Relaxed structures: Pm-3m BaMoO3(100) on Pa-3 PtP2(100)

2 cells of BaMoO3(100) on 1 of PtP2(100), with [01-1] along [010]; the film is strained by +0.2% and +0.2% in the plane and +0.0% along its normal. The learned potential PET-MAD placed the film on the substrate, for up to three pairs of terminations. DFT then relaxed up to 6 Å on each side of the interface, with the rest of the substrate held and the rest of the film rigid, and the same atoms of each slab alone.

The interface (6 Ba, 6 Mo, 18 O, 32 P and 16 Pt atoms), relaxed in r2SCAN+rVV10:
78
Lattice="5.7128 0 0 0 5.7128 0 0 0 48" pbc="T T F"
P 5.02 0.727 7.206
P 3.548 3.588 7.211
Pt 2.9 0.003 7.889
Pt 5.668 2.86 7.886
P 2.221 2.241 8.309
P 0.633 5.098 8.311
P 5.078 2.217 10.032
P 3.492 5.073 10.034
Pt 2.852 2.851 10.644
Pt 0.004 5.709 10.645
P 2.219 0.636 11.252
P 0.638 3.492 11.251
P 5.085 0.628 12.857
P 3.484 3.484 12.857
Pt 2.856 0 13.485
Pt 0 2.856 13.485
P 2.228 2.228 14.112
P 0.628 5.085 14.112
P 5.085 2.228 15.713
P 3.484 5.085 15.713
Pt 0 0 16.341
Pt 2.856 2.856 16.341
P 2.228 0.628 16.969
P 0.628 3.484 16.969
P 5.085 0.628 18.569
P 3.484 3.484 18.569
Pt 2.856 0 19.197
Pt 0 2.856 19.197
P 2.228 2.228 19.825
P 0.628 5.085 19.825
P 5.085 2.228 21.426
P 3.484 5.085 21.426
Pt 0 0 22.054
Pt 2.856 2.856 22.054
P 2.228 0.628 22.682
P 0.628 3.484 22.682
P 5.079 0.633 24.283
P 3.491 3.489 24.283
Pt 0.001 2.855 24.915
Pt 2.857 5.712 24.914
P 2.226 2.216 25.519
P 0.632 5.072 25.519
P 5.062 2.272 27.192
P 3.508 5.129 27.192
Pt 0.032 0.046 27.657
Pt 2.825 2.903 27.657
P 2.221 0.756 28.349
P 0.636 3.613 28.349
Mo 2.841 0.837 30.718
O 4.327 2.331 30.694
Mo 0.017 3.693 30.717
O 4.243 5.188 30.694
O 1.447 2.236 30.89
O 1.41 5.093 30.89
Ba 5.698 0.838 32.694
Ba 2.872 3.694 32.694
O 2.916 0.843 32.845
O 5.654 3.699 32.845
Mo 2.856 0.832 34.791
O 1.428 2.261 34.794
O 4.287 2.262 34.822
Mo 0.002 3.688 34.791
O 1.429 5.118 34.794
O 4.283 5.118 34.822
O 2.858 0.836 36.778
Ba 5.711 0.833 36.772
O 0.002 3.692 36.778
Ba 2.855 3.689 36.772
Mo 2.856 0.833 38.809
O 1.429 2.262 38.826
O 4.286 2.261 38.827
Mo 0 3.69 38.809
O 1.429 5.118 38.827
O 4.286 5.118 38.826
Ba 0.002 0.835 40.729
Ba 2.859 3.691 40.729
O 2.857 0.83 40.815
O 0 3.686 40.815

The strained slab of Pm-3m BaMoO3(100) alone (6 Ba, 6 Mo and 18 O atoms), relaxed in r2SCAN+rVV10:
30
Lattice="5.7128 0 0 0 5.7128 0 0 0 24" pbc="T T F"
O 1.429 2.243 7.007
O 4.286 2.244 7.007
O 1.43 5.101 7.007
O 4.286 5.1 7.007
Mo 2.857 0.815 7.082
Mo 0 3.671 7.082
Ba 0.001 0.815 8.944
Ba 2.857 3.672 8.944
O 2.858 0.816 9.026
O 0.002 3.672 9.026
Mo 2.858 0.815 11.025
O 1.429 2.243 11.014
O 4.286 2.244 11.013
Mo 0.001 3.672 11.025
O 1.43 5.1 11.013
O 4.286 5.1 11.014
O 2.859 0.817 12.994
Ba 5.712 0.813 12.988
O 0.003 3.673 12.994
Ba 2.856 3.67 12.988
Mo 2.857 0.814 15.025
O 1.43 2.243 15.042
O 4.287 2.242 15.043
Mo 0.001 3.671 15.025
O 1.43 5.098 15.043
O 4.287 5.099 15.042
Ba 0.003 0.816 16.945
Ba 2.86 3.672 16.945
O 2.857 0.811 17.031
O 0.001 3.667 17.031

The interface (6 Ba, 6 Mo, 18 O, 32 P and 16 Pt atoms), relaxed in r2SCAN+rVV10:
78
Lattice="5.7128 0 0 0 5.7128 0 0 0 48" pbc="T T F"
P 5.02 0.727 7.009
P 3.548 3.588 7.014
Pt 2.9 0.003 7.692
Pt 5.668 2.86 7.689
P 2.221 2.241 8.111
P 0.633 5.098 8.114
P 5.078 2.217 9.834
P 3.492 5.073 9.837
Pt 2.852 2.851 10.447
Pt 0.004 5.709 10.448
P 2.219 0.636 11.055
P 0.638 3.492 11.053
P 5.085 0.628 12.659
P 3.484 3.484 12.659
Pt 2.856 0 13.287
Pt 0 2.856 13.287
P 2.228 2.228 13.915
P 0.628 5.085 13.915
P 5.085 2.228 15.515
P 3.484 5.085 15.515
Pt 0 0 16.143
Pt 2.856 2.856 16.143
P 2.228 0.628 16.771
P 0.628 3.484 16.771
P 5.085 0.628 18.372
P 3.484 3.484 18.372
Pt 2.856 0 19
Pt 0 2.856 19
P 2.228 2.228 19.628
P 0.628 5.085 19.628
P 5.085 2.228 21.228
P 3.484 5.085 21.228
Pt 0 0 21.856
Pt 2.856 2.856 21.856
P 2.228 0.628 22.484
P 0.628 3.484 22.484
P 5.081 0.635 24.091
P 3.48 3.49 24.092
Pt 2.857 -0.001 24.706
Pt 5.702 2.858 24.708
P 2.219 2.219 25.327
P 0.626 5.075 25.327
P 5.076 2.298 27.011
P 3.471 5.142 27.016
Pt 0.009 0.072 27.492
Pt 2.805 2.915 27.487
P 2.175 0.758 28.151
P 0.615 3.62 28.212
Ba 4.088 4.764 30.649
Ba 1.224 1.913 30.938
O 4.109 1.913 31.123
O 1.262 4.781 31.145
O 2.674 0.477 33.038
O 5.525 0.477 33.027
Mo 4.094 1.903 32.99
O 2.666 3.329 33.026
O 5.522 3.337 33.031
Mo 1.241 4.763 32.994
Ba 1.24 1.903 35.016
O 4.097 1.903 35.029
O 1.239 4.758 35.033
Ba 4.097 4.758 34.995
O 2.671 0.473 37.019
O 5.527 0.475 37.017
Mo 4.097 1.902 37.007
O 2.67 3.332 37.017
O 5.527 3.33 37.019
Mo 1.241 4.759 37.007
O 4.099 1.899 39.031
O 1.242 4.756 39.031
Ba 1.241 1.903 39.098
Ba 4.097 4.759 39.098
O 2.668 0.472 41.046
O 5.527 0.476 41.048
Mo 4.102 1.905 40.962
O 2.671 3.332 41.048
O 5.524 3.328 41.046
Mo 1.246 4.761 40.962

The strained slab of Pm-3m BaMoO3(100) alone (6 Ba, 6 Mo and 18 O atoms), relaxed in r2SCAN+rVV10:
30
Lattice="5.7128 0 0 0 5.7128 0 0 0 24" pbc="T T F"
O 4.092 1.865 6.986
O 1.234 4.723 6.986
Ba 1.236 1.869 7.067
Ba 4.093 4.726 7.067
O 2.663 0.439 8.982
O 5.52 0.439 8.982
Mo 4.092 1.867 8.983
O 2.664 3.296 8.981
O 5.52 3.295 8.982
Mo 1.235 4.724 8.983
Ba 1.235 1.867 11.033
O 4.091 1.868 11.022
O 1.235 4.724 11.022
Ba 4.091 4.724 11.032
O 2.664 0.439 13.001
O 5.52 0.441 13
Mo 4.091 1.868 12.989
O 2.664 3.297 13
O 5.521 3.295 13.001
Mo 1.235 4.724 12.989
O 4.093 1.865 15.014
O 1.236 4.721 15.014
Ba 1.235 1.868 15.081
Ba 4.091 4.725 15.081
Mo 4.096 1.87 16.944
Mo 1.239 4.727 16.944
O 2.662 0.437 17.029
O 5.521 0.441 17.03
O 2.664 3.298 17.03
O 5.518 3.294 17.029
